Relaxed structures from a DFT study of GaN (P63mc); wurtzite structure, in shear on (10-10) along [-12-10]

They can include metastable forms, forms that only their symmetry keeps from distorting, and reference structures, such as a clean host or a free molecule. Many lattices were held, and may come from another functional.

The crystal (GaN), relaxed in r2SCAN with its shear strain held at 1.4% and its other strains free:
{"group": "P2_1", "cell": {"a": 3.169, "b": 5.192, "c": 3.187, "beta": 119.39}, "sites": [["Ga", "2a", 0.3332, 0.9998, 0.6677], ["N", "2a", 0.3333, 0.6232, 0.6687]]}

The crystal (GaN), relaxed in r2SCAN with its shear strain held at 3.5% and its other strains free:
{"group": "P2_1", "cell": {"a": 3.142, "b": 5.191, "c": 3.184, "beta": 118.42}, "sites": [["Ga", "2a", 0.3329, 0.9998, 0.6684], ["N", "2a", 0.3327, 0.6232, 0.6721]]}

The crystal (GaN), relaxed in r2SCAN with its shear strain held at 7% and its other strains free:
{"group": "P2_1", "cell": {"a": 3.101, "b": 5.188, "c": 3.174, "beta": 116.71}, "sites": [["Ga", "2a", 0.3327, 0.9998, 0.169], ["N", "2a", 0.3301, 0.6232, 0.1778]]}

The crystal (GaN), relaxed in r2SCAN with its shear strain held at 10.5% and its other strains free:
{"group": "P2_1", "cell": {"a": 3.066, "b": 5.183, "c": 3.16, "beta": 114.88}, "sites": [["Ga", "2a", 0.3322, 0.9998, 0.1708], ["N", "2a", 0.3264, 0.6232, 0.1822]]}

The crystal (GaN), relaxed in r2SCAN with its shear strain held at 14% and its other strains free:
{"group": "P2_1", "cell": {"a": 3.036, "b": 5.176, "c": 3.141, "beta": 112.96}, "sites": [["Ga", "2a", 0.3318, 0.9999, 0.6722], ["N", "2a", 0.3212, 0.6231, 0.6866]]}

The crystal (GaN), relaxed in r2SCAN with its shear strain held at 17.5% and its other strains free:
{"group": "P2_1", "cell": {"a": 3.011, "b": 5.166, "c": 3.119, "beta": 110.94}, "sites": [["Ga", "2a", 0.3308, 0, 0.6736], ["N", "2a", 0.3153, 0.623, 0.6912]]}

The crystal (GaN), relaxed in r2SCAN with its shear strain held at 21% and its other strains free:
{"group": "P2_1", "cell": {"a": 2.989, "b": 5.153, "c": 3.094, "beta": 108.88}, "sites": [["Ga", "2a", 0.33, 0.0001, 0.1747], ["N", "2a", 0.3084, 0.6229, 0.1965]]}

The crystal (GaN), relaxed in r2SCAN with its shear strain held at 24.5% and its other strains free:
{"group": "P2_1", "cell": {"a": 2.972, "b": 5.138, "c": 3.066, "beta": 106.75}, "sites": [["Ga", "2a", 0.3277, 0.0003, 0.676], ["N", "2a", 0.3017, 0.6227, 0.702]]}

The crystal (GaN), relaxed in r2SCAN with its shear strain held at 31.5% and its other strains free:
{"group": "P2_1", "cell": {"a": 2.943, "b": 5.097, "c": 3.008, "beta": 102.45}, "sites": [["Ga", "2a", 0.3201, 0.0014, 0.1826], ["N", "2a", 0.2881, 0.6216, 0.2127]]}

The crystal (GaN), relaxed in r2SCAN with its shear strain held at 28% and its other strains free:
{"group": "P2_1", "cell": {"a": 2.957, "b": 5.118, "c": 3.037, "beta": 104.61}, "sites": [["Ga", "2a", 0.3236, 0.0008, 0.6783], ["N", "2a", 0.2954, 0.6222, 0.7075]]}

The crystal (GaN), relaxed in PBEsol with its shear strain held at 1.4% and its other strains free:
{"group": "P2_1", "cell": {"a": 3.167, "b": 5.19, "c": 3.185, "beta": 119.39}, "sites": [["Ga", "2a", 0.3333, 0.9998, 0.6673], ["N", "2a", 0.3332, 0.6232, 0.6691]]}

The crystal (GaN), relaxed in PBEsol with its shear strain held at 3.5% and its other strains free:
{"group": "P2_1", "cell": {"a": 3.14, "b": 5.189, "c": 3.182, "beta": 118.42}, "sites": [["Ga", "2a", 0.3332, 0.9998, 0.1682], ["N", "2a", 0.3325, 0.6232, 0.1724]]}

The crystal (GaN), relaxed in PBEsol with its shear strain held at 7% and its other strains free:
{"group": "P2_1", "cell": {"a": 3.099, "b": 5.186, "c": 3.173, "beta": 116.72}, "sites": [["Ga", "2a", 0.3328, 0.9998, 0.1697], ["N", "2a", 0.3301, 0.6232, 0.1776]]}

The crystal (GaN), relaxed in PBEsol with its shear strain held at 10.5% and its other strains free:
{"group": "P2_1", "cell": {"a": 3.064, "b": 5.182, "c": 3.158, "beta": 114.89}, "sites": [["Ga", "2a", 0.3326, 0.9998, 0.6713], ["N", "2a", 0.326, 0.6232, 0.6823]]}

The crystal (GaN), relaxed in PBEsol with its shear strain held at 14% and its other strains free:
{"group": "P2_1", "cell": {"a": 3.034, "b": 5.175, "c": 3.139, "beta": 112.96}, "sites": [["Ga", "2a", 0.3318, 0.9998, 0.6724], ["N", "2a", 0.321, 0.6232, 0.6872]]}

The crystal (GaN), relaxed in PBEsol with its shear strain held at 17.5% and its other strains free:
{"group": "P2_1", "cell": {"a": 3.009, "b": 5.166, "c": 3.115, "beta": 110.93}, "sites": [["Ga", "2a", 0.3309, 0.9999, 0.1739], ["N", "2a", 0.3145, 0.6231, 0.1915]]}

The crystal (GaN), relaxed in PBEsol with its shear strain held at 21% and its other strains free:
{"group": "P2_1", "cell": {"a": 2.987, "b": 5.152, "c": 3.089, "beta": 108.85}, "sites": [["Ga", "2a", 0.3296, 0.0001, 0.6747], ["N", "2a", 0.3079, 0.6229, 0.6971]]}

The crystal (GaN), relaxed in PBEsol with its shear strain held at 24.5% and its other strains free:
{"group": "P2_1", "cell": {"a": 2.969, "b": 5.138, "c": 3.062, "beta": 106.73}, "sites": [["Ga", "2a", 0.3278, 0.0002, 0.1767], ["N", "2a", 0.3008, 0.6228, 0.2023]]}

The crystal (GaN), relaxed in PBEsol with its shear strain held at 31.5% and its other strains free:
{"group": "P2_1", "cell": {"a": 2.94, "b": 5.099, "c": 3.003, "beta": 102.42}, "sites": [["Ga", "2a", 0.3196, 0.0013, 0.6827], ["N", "2a", 0.2873, 0.6217, 0.7143]]}

The crystal (GaN), relaxed in PBEsol with its shear strain held at 28% and its other strains free:
{"group": "P2_1", "cell": {"a": 2.953, "b": 5.119, "c": 3.032, "beta": 104.58}, "sites": [["Ga", "2a", 0.3242, 0.0007, 0.6791], ["N", "2a", 0.294, 0.6223, 0.7083]]}

The crystal (GaN), relaxed in RPBE with its shear strain held at 1.4% and its other strains free:
{"group": "P2_1", "cell": {"a": 3.226, "b": 5.286, "c": 3.245, "beta": 119.39}, "sites": [["Ga", "2a", 0.1667, 0.4999, 0.8329], ["N", "2a", 0.1668, 0.1231, 0.831]]}

The crystal (GaN), relaxed in RPBE with its shear strain held at 3.5% and its other strains free:
{"group": "P2_1", "cell": {"a": 3.199, "b": 5.285, "c": 3.242, "beta": 118.43}, "sites": [["Ga", "2a", 0.1667, 0.4999, 0.8321], ["N", "2a", 0.1675, 0.1231, 0.8278]]}

The crystal (GaN), relaxed in RPBE with its shear strain held at 7% and its other strains free:
{"group": "P2_1", "cell": {"a": 3.158, "b": 5.282, "c": 3.233, "beta": 116.72}, "sites": [["Ga", "2a", 0.1668, 0.4999, 0.8307], ["N", "2a", 0.17, 0.1231, 0.8232]]}

The crystal (GaN), relaxed in RPBE with its shear strain held at 10.5% and its other strains free:
{"group": "P2_1", "cell": {"a": 3.122, "b": 5.278, "c": 3.219, "beta": 114.89}, "sites": [["Ga", "2a", 0.1673, 0.4998, 0.8294], ["N", "2a", 0.1736, 0.1232, 0.8188]]}

The crystal (GaN), relaxed in RPBE with its shear strain held at 14% and its other strains free:
{"group": "P2_1", "cell": {"a": 3.092, "b": 5.27, "c": 3.2, "beta": 112.97}, "sites": [["Ga", "2a", 0.3318, 0.9998, 0.6709], ["N", "2a", 0.3218, 0.6232, 0.6862]]}

The crystal (GaN), relaxed in RPBE with its shear strain held at 17.5% and its other strains free:
{"group": "P2_1", "cell": {"a": 3.066, "b": 5.263, "c": 3.179, "beta": 110.97}, "sites": [["Ga", "2a", 0.1688, 0.4998, 0.8283], ["N", "2a", 0.184, 0.1232, 0.809]]}

The crystal (GaN), relaxed in RPBE with its shear strain held at 21% and its other strains free:
{"group": "P2_1", "cell": {"a": 3.045, "b": 5.253, "c": 3.155, "beta": 108.91}, "sites": [["Ga", "2a", 0.33, 0.9997, 0.6726], ["N", "2a", 0.3099, 0.6233, 0.6959]]}

The crystal (GaN), relaxed in RPBE with its shear strain held at 24.5% and its other strains free:
{"group": "P2_1", "cell": {"a": 3.029, "b": 5.24, "c": 3.127, "beta": 106.79}, "sites": [["Ga", "2a", 0.1715, 0.4998, 0.8263], ["N", "2a", 0.197, 0.1232, 0.7991]]}

The crystal (GaN), relaxed in RPBE with its shear strain held at 31.5% and its other strains free:
{"group": "P2_1", "cell": {"a": 3.001, "b": 5.208, "c": 3.071, "beta": 102.51}, "sites": [["Ga", "2a", 0.323, 0.0003, 0.679], ["N", "2a", 0.2897, 0.6227, 0.7117]]}

The crystal (GaN), relaxed in RPBE with its shear strain held at 35% and its other strains free:
{"group": "P2_1", "cell": {"a": 2.988, "b": 5.188, "c": 3.04, "beta": 100.34}, "sites": [["Ga", "2a", 0.1822, 0.5009, 0.3159], ["N", "2a", 0.2167, 0.1221, 0.2825]]}

The crystal (GaN), relaxed in RPBE with its shear strain held at 28% and its other strains free:
{"group": "P2_1", "cell": {"a": 3.014, "b": 5.224, "c": 3.1, "beta": 104.67}, "sites": [["Ga", "2a", 0.174, 0.5, 0.8239], ["N", "2a", 0.2036, 0.123, 0.7938]]}
